Relaxed surfaces of MoTa8SnGa2 (Cccm)

Miller indices refer to the conventional cell with roughly a = 7.3 Å, b = 22.0 Å, c = 5.2 Å. A slab's termination, or an adsorbate's site, needn't be the most stable one. Unless it was free, the lattice is the bulk crystal's, which may come from another functional.

A (010) slab (4 Ga, 2 Mo, 2 Sn and 16 Ta atoms), relaxed in r2SCAN:
24
Lattice="5.1755 0 0 0 7.3203 0 0 0 25.9273" pbc="T T F"
Sn 2.588 1.839 7.48
Ta 0 1.216 8.529
Ta 2.588 6.234 8.59
Ta 1.295 3.648 9.49
Ta 3.881 3.648 9.49
Ta 0 6.457 10.177
Ta 2.588 0.81 10.278
Ga 0 1.773 11.241
Ga 2.588 5.511 11.263
Ta 2.588 2.739 12.034
Ta 0 4.579 12.041
Mo 1.294 7.296 12.964
Mo 3.882 7.296 12.964
Ta 0 2.739 13.894
Ta 2.588 4.579 13.886
Ga 2.588 1.773 14.687
Ga 0 5.511 14.665
Ta 0 0.81 15.649
Ta 2.588 6.457 15.75
Ta 1.293 3.648 16.437
Ta 3.882 3.648 16.437
Ta 0 6.234 17.338
Ta 2.588 1.216 17.399
Sn 0 1.839 18.448

A (010) slab (4 Ga, 2 Mo, 2 Sn and 16 Ta atoms), relaxed in r2SCAN with the first 10 atoms held:
24
Lattice="5.1755 0 0 0 7.3203 0 0 0 24.9059" pbc="T T F"
Ta 2.588 2.737 11.04
Ta 0 4.583 11.04
Mo 1.294 0 11.942
Mo 3.882 0 11.942
Ta 0 2.737 12.845
Ta 2.588 4.583 12.845
Ga 2.588 1.802 13.705
Ga 0 5.518 13.705
Ta 0 0.892 14.609
Ta 2.588 6.429 14.609
Ta 0 1.231 7.598
Ta 2.588 6.089 7.598
Ta 1.294 3.66 8.512
Ta 3.882 3.66 8.512
Ta 2.588 0.871 9.086
Ta 0 6.45 9.086
Ga 0 1.766 10.238
Ga 2.588 5.555 10.238
Ta 1.294 3.66 15.514
Ta 3.882 3.66 15.514
Ta 2.588 1.077 16.424
Ta 0 6.243 16.424
Sn 0 1.76 17.403
Sn 2.588 5.56 17.403

A (110) slab (16 Ga, 8 Mo, 8 Sn and 64 Ta atoms), relaxed in r2SCAN with the first 34 atoms held:
96
Lattice="5.1755 0 0 0 23.2378 0 0 0 28.7951" pbc="T T F"
Ta 0 6.872 12.207
Ta 0 18.491 12.207
Mo 1.294 2.306 12.712
Mo 3.882 2.306 12.712
Ta 2.588 5.117 12.718
Sn 2.588 8.115 12.712
Ta 2.588 11.114 12.705
Mo 1.294 13.925 12.712
Mo 3.882 13.925 12.712
Ta 2.588 16.736 12.718
Sn 2.588 19.734 12.712
Ta 2.588 22.732 12.705
Ta 0 9.359 13.216
Ta 0 20.978 13.216
Ga 0 4.546 13.866
Ga 0 16.165 13.866
Ta 0 0.056 14.398
Ta 0 11.675 14.398
Ga 2.588 1.201 14.977
Ta 2.588 4.024 15.025
Ta 2.588 9.963 15.037
Ga 2.588 12.82 14.977
Ta 2.588 15.643 15.025
Ta 2.588 21.582 15.037
Ta 1.294 6.847 15.061
Ta 3.882 6.847 15.061
Ta 1.294 18.466 15.061
Ta 3.882 18.466 15.061
Ta 0 2.312 15.593
Ta 0 13.931 15.593
Sn 0 9.268 16.185
Sn 0 20.887 16.185
Ta 0 4.606 16.777
Ta 0 16.225 16.777
Ta 0 20.878 7.643
Ga 2.588 22.166 8.005
Ga 2.588 10.664 8.137
Ta 2.588 19.388 8.144
Ta 2.588 1.958 8.168
Ta 2.588 13.563 8.179
Ta 1.351 4.522 8.342
Ta 3.824 4.522 8.342
Ta 2.588 8.029 8.274
Ta 1.355 16.139 8.293
Ta 3.82 16.139 8.293
Ta 0 23.171 8.725
Ta 0 11.364 8.783
Sn 0 7.021 9.099
Sn 0 18.555 9.25
Ta 0 2.292 9.825
Ta 0 13.864 9.753
Ta 2.588 0.568 10.339
Ta 2.588 6.265 10.271
Ta 2.588 17.855 10.318
Ta 1.298 20.973 10.326
Ta 3.878 20.973 10.326
Ta 1.289 9.337 10.367
Ta 3.887 9.337 10.367
Ta 2.588 12.239 10.38
Ga 2.588 15.004 10.541
Ga 2.588 3.354 10.556
Ta 0 4.595 10.998
Ta 0 16.158 11.023
Ga 0 0.032 11.555
Ga 0 11.694 11.559
Ga 2.588 5.802 17.274
Ga 2.588 17.382 17.321
Ta 1.296 0.025 17.445
Ta 3.879 0.025 17.445
Ta 2.588 2.901 17.383
Ta 1.299 11.65 17.396
Ta 3.876 11.65 17.396
Ta 2.588 14.47 17.351
Ta 2.588 8.645 17.461
Ta 2.588 20.234 17.462
Ta 0 6.948 17.92
Ta 0 18.576 17.884
Ga 0 2.373 18.426
Ga 0 13.956 18.355
Ta 0 9.175 19.232
Ta 0 20.793 19.238
Mo 1.375 4.629 19.417
Mo 3.801 4.629 19.417
Mo 1.265 16.17 19.428
Mo 3.911 16.17 19.428
Ta 2.588 1.691 19.626
Ta 2.588 7.171 19.696
Ta 2.588 18.846 19.729
Ta 2.588 13.418 19.837
Ta 0 0.166 19.938
Sn 2.588 10.361 19.931
Ta 0 11.877 20.047
Sn 2.588 21.937 19.982
Ga 0 6.687 20.606
Ga 0 18.3 20.553
Ta 0 14.352 21.023

A (130) slab (16 Ga, 8 Mo, 8 Sn and 64 Ta atoms), relaxed in r2SCAN with the first 42 atoms held:
96
Lattice="10.3509 0 0 0 15.5619 0 0 0 25.2745" pbc="T T F"
Sn 0 7.715 11.335
Sn 5.175 7.715 11.335
Ta 1.294 10.383 11.26
Ta 3.882 10.383 11.26
Ta 6.469 10.383 11.26
Ta 9.057 10.383 11.26
Ga 0 12.975 11.301
Ga 5.175 12.975 11.301
Mo 1.294 15.495 11.335
Mo 3.882 15.495 11.335
Mo 6.469 15.495 11.335
Mo 9.057 15.495 11.335
Ga 0 2.454 11.368
Ga 5.175 2.454 11.368
Ta 1.294 5.046 11.409
Ta 3.882 5.046 11.409
Ta 6.469 5.046 11.409
Ta 9.057 5.046 11.409
Ta 2.588 2.504 12.637
Ta 7.763 2.504 12.637
Ta 2.588 12.977 12.584
Ta 7.763 12.977 12.584
Ta 2.588 7.605 12.672
Ta 7.763 7.605 12.672
Ta 0 11.635 13.825
Ta 5.175 11.635 13.825
Ta 0 14.235 13.848
Ta 5.175 14.235 13.848
Ta 0 1.225 13.911
Ta 5.175 1.225 13.911
Ta 0 3.807 13.946
Ta 5.175 3.807 13.946
Sn 2.588 10.297 13.928
Sn 7.763 10.297 13.928
Ga 2.588 15.518 13.855
Ga 7.763 15.518 13.855
Ga 2.588 5.076 14.001
Ga 7.763 5.076 14.001
Ta 0 6.359 14.009
Ta 5.175 6.359 14.009
Ta 0 8.959 14.032
Ta 5.175 8.959 14.032
Ta 2.588 12.9 7.546
Ta 7.763 2.343 7.582
Ta 2.588 2.39 7.596
Sn 2.588 5.147 8.512
Sn 7.763 5.109 8.482
Ga 2.588 10.346 8.665
Ga 7.763 10.315 8.746
Ta 0.014 3.706 8.832
Ta 5.162 3.706 8.832
Ta 5.183 9.029 8.841
Ta 10.343 9.029 8.841
Ta 0.099 11.671 8.835
Ta 5.077 11.671 8.835
Ga 2.588 15.481 8.798
Ga 7.763 15.46 8.788
Ta 5.212 1.222 8.879
Ta 10.314 1.222 8.879
Ta 5.187 6.39 8.904
Ta 10.339 6.39 8.904
Ta 0.043 14.196 8.894
Ta 5.132 14.196 8.894
Ta 7.763 7.724 9.819
Ta 2.588 7.777 9.831
Ta 7.763 12.886 9.837
Ta 2.588 12.931 10.015
Ta 2.588 2.468 10.051
Ta 7.763 2.457 10.06
Ta 2.588 2.51 15.215
Ta 2.588 12.986 15.34
Ta 7.763 12.96 15.337
Ta 7.763 2.461 15.36
Ta 7.763 7.688 15.383
Ta 2.588 7.603 15.495
Mo 6.377 5.079 16.286
Mo 9.15 5.079 16.286
Ta 6.492 15.523 16.296
Ta 9.034 15.523 16.296
Ta 1.337 0.055 16.366
Ta 3.838 0.055 16.366
Mo 1.386 4.99 16.37
Mo 3.789 4.99 16.37
Ta 1.29 10.141 16.409
Ta 3.885 10.141 16.409
Ta 6.481 10.167 16.441
Ta 9.046 10.167 16.441
Ga 5.186 2.529 16.576
Ga 10.34 2.529 16.576
Ga 5.185 7.594 16.65
Ga 10.342 7.594 16.65
Sn 0.011 12.872 16.65
Sn 5.164 12.872 16.65
Ta 2.588 2.589 17.681
Ta 7.763 3.569 17.778
Ta 7.763 6.639 17.788

A (331) slab (20 Ga, 10 Mo, 10 Sn and 80 Ta atoms), relaxed in r2SCAN:
120
Lattice="11.6189 0 0 2.306 17.0099 0 0 0 24.5477" pbc="T T F"
Ta 2.349 3.675 7.719
Ta 4.914 13.85 7.709
Ta 11.866 8.258 7.782
Ta 7.144 9.391 7.762
Sn 5.774 16.638 7.812
Ta 7.459 2.642 7.855
Sn 4.516 8.049 7.854
Ta 4.89 5.166 8.038
Mo 11.543 15.282 7.968
Ta 10.924 5.493 8.12
Ta 9.575 10.908 8.127
Ga 12.681 10.953 8.143
Ta 3.875 11.156 8.088
Ta 2.499 16.682 8.123
Ta 8.724 16.903 8.07
Ga 11.415 2.469 8.167
Ga 8.181 5.293 8.227
Ga 9.235 13.75 8.153
Ta 4.875 2.267 8.624
Ta 2.132 6.182 8.64
Ta 9.422 7.925 8.738
Ta 6.904 11.872 8.656
Ta 2.431 13.646 8.656
Mo 9.254 0.567 8.796
Ta 2.29 1.659 9.561
Ta 2.235 8.707 9.618
Ta 11.626 13.072 9.634
Ta 6.97 14.388 9.622
Ta 7.061 7.373 9.707
Mo 9.261 3.066 9.76
Ta 5.302 9.923 10.023
Ta 4.001 15.604 10.02
Ta 6.381 4.271 10.056
Ta 12.106 4.304 10.128
Ta 10.986 9.932 10.104
Ta 9.875 15.668 10.097
Ga 7.034 1.468 10.281
Sn 3.434 4.196 10.299
Ga 11.586 7.123 10.287
Ga 8.153 9.92 10.307
Sn 4.656 12.758 10.313
Ga 12.767 15.59 10.312
Ta 4.701 6.779 10.635
Ta 2.318 11.116 10.642
Ta 7.084 16.797 10.58
Ta 11.592 1.148 10.673
Mo 9.388 5.438 10.737
Ta 9.32 12.466 10.661
Ta 4.729 2.094 11.739
Ta 2.276 6.442 11.674
Mo 9.27 7.803 11.739
Ta 2.215 13.462 11.733
Ta 9.303 0.725 11.771
Ta 7.047 12.064 11.77
Ga 8.172 14.644 12.241
Ta 5.394 14.723 12.235
Sn 2.35 0.468 12.274
Ta 1.613 3.222 12.312
Ga 10.454 3.301 12.307
Ta 7.638 3.37 12.258
Ga 7.036 6.136 12.274
Ta 6.436 8.912 12.264
Sn 3.503 8.973 12.274
Ta 12.19 9.033 12.284
Ga 11.59 11.809 12.274
Ta 10.988 14.575 12.29
Ta 7.017 0.21 12.777
Ta 4.792 4.483 12.815
Ta 11.579 5.881 12.778
Mo 9.356 10.142 12.809
Ta 2.278 15.851 12.808
Ta 4.731 11.503 12.874
Mo 9.238 12.507 13.811
Ta 9.306 5.479 13.886
Ta 4.688 6.829 13.906
Ta 2.306 11.166 13.913
Ta 7.034 16.797 13.875
Ta 11.542 1.148 13.968
Ga 5.859 2.355 14.235
Sn 2.351 5.187 14.235
Ga 10.473 8.025 14.241
Sn 3.573 13.749 14.248
Ga 7.04 10.822 14.261
Ga 11.592 16.477 14.267
Ta 7.64 8.013 14.444
Ta 6.52 13.641 14.419
Ta 3.006 2.341 14.527
Ta 8.751 2.277 14.451
Ta 1.705 8.022 14.525
Ta 12.245 13.674 14.491
Ta 11.565 10.572 14.841
Mo 9.365 14.879 14.787
Ta 11.656 3.557 14.926
Ta 6.999 4.873 14.914
Ta 4.772 9.238 14.93
Ta 4.717 16.286 14.987
Mo 7.066 0.368 15.751
Ta 9.203 10.02 15.809
Ta 4.576 4.299 15.892
Ta 11.722 6.073 15.892
Ta 4.875 11.763 15.908
Ta 2.132 15.678 15.924
Ga 10.445 12.652 16.321
Ta 4.507 1.263 16.425
Ga 9.391 4.195 16.395
Ga 5.945 6.992 16.405
Ta 9.05 7.037 16.42
Ta 7.702 12.452 16.428
Ga 7.211 15.476 16.38
Ta 9.902 1.042 16.478
Ta 3.132 6.789 16.459
Ta 2.117 12.779 16.509
Mo 7.083 2.663 16.579
Sn 1.232 1.307 16.735
Sn 2.491 9.896 16.694
Ta 11.166 15.303 16.692
Ta 2.093 4.095 16.838
Ta 11.481 8.554 16.786
Ta 6.76 9.687 16.766
Ta 4.658 14.27 16.828
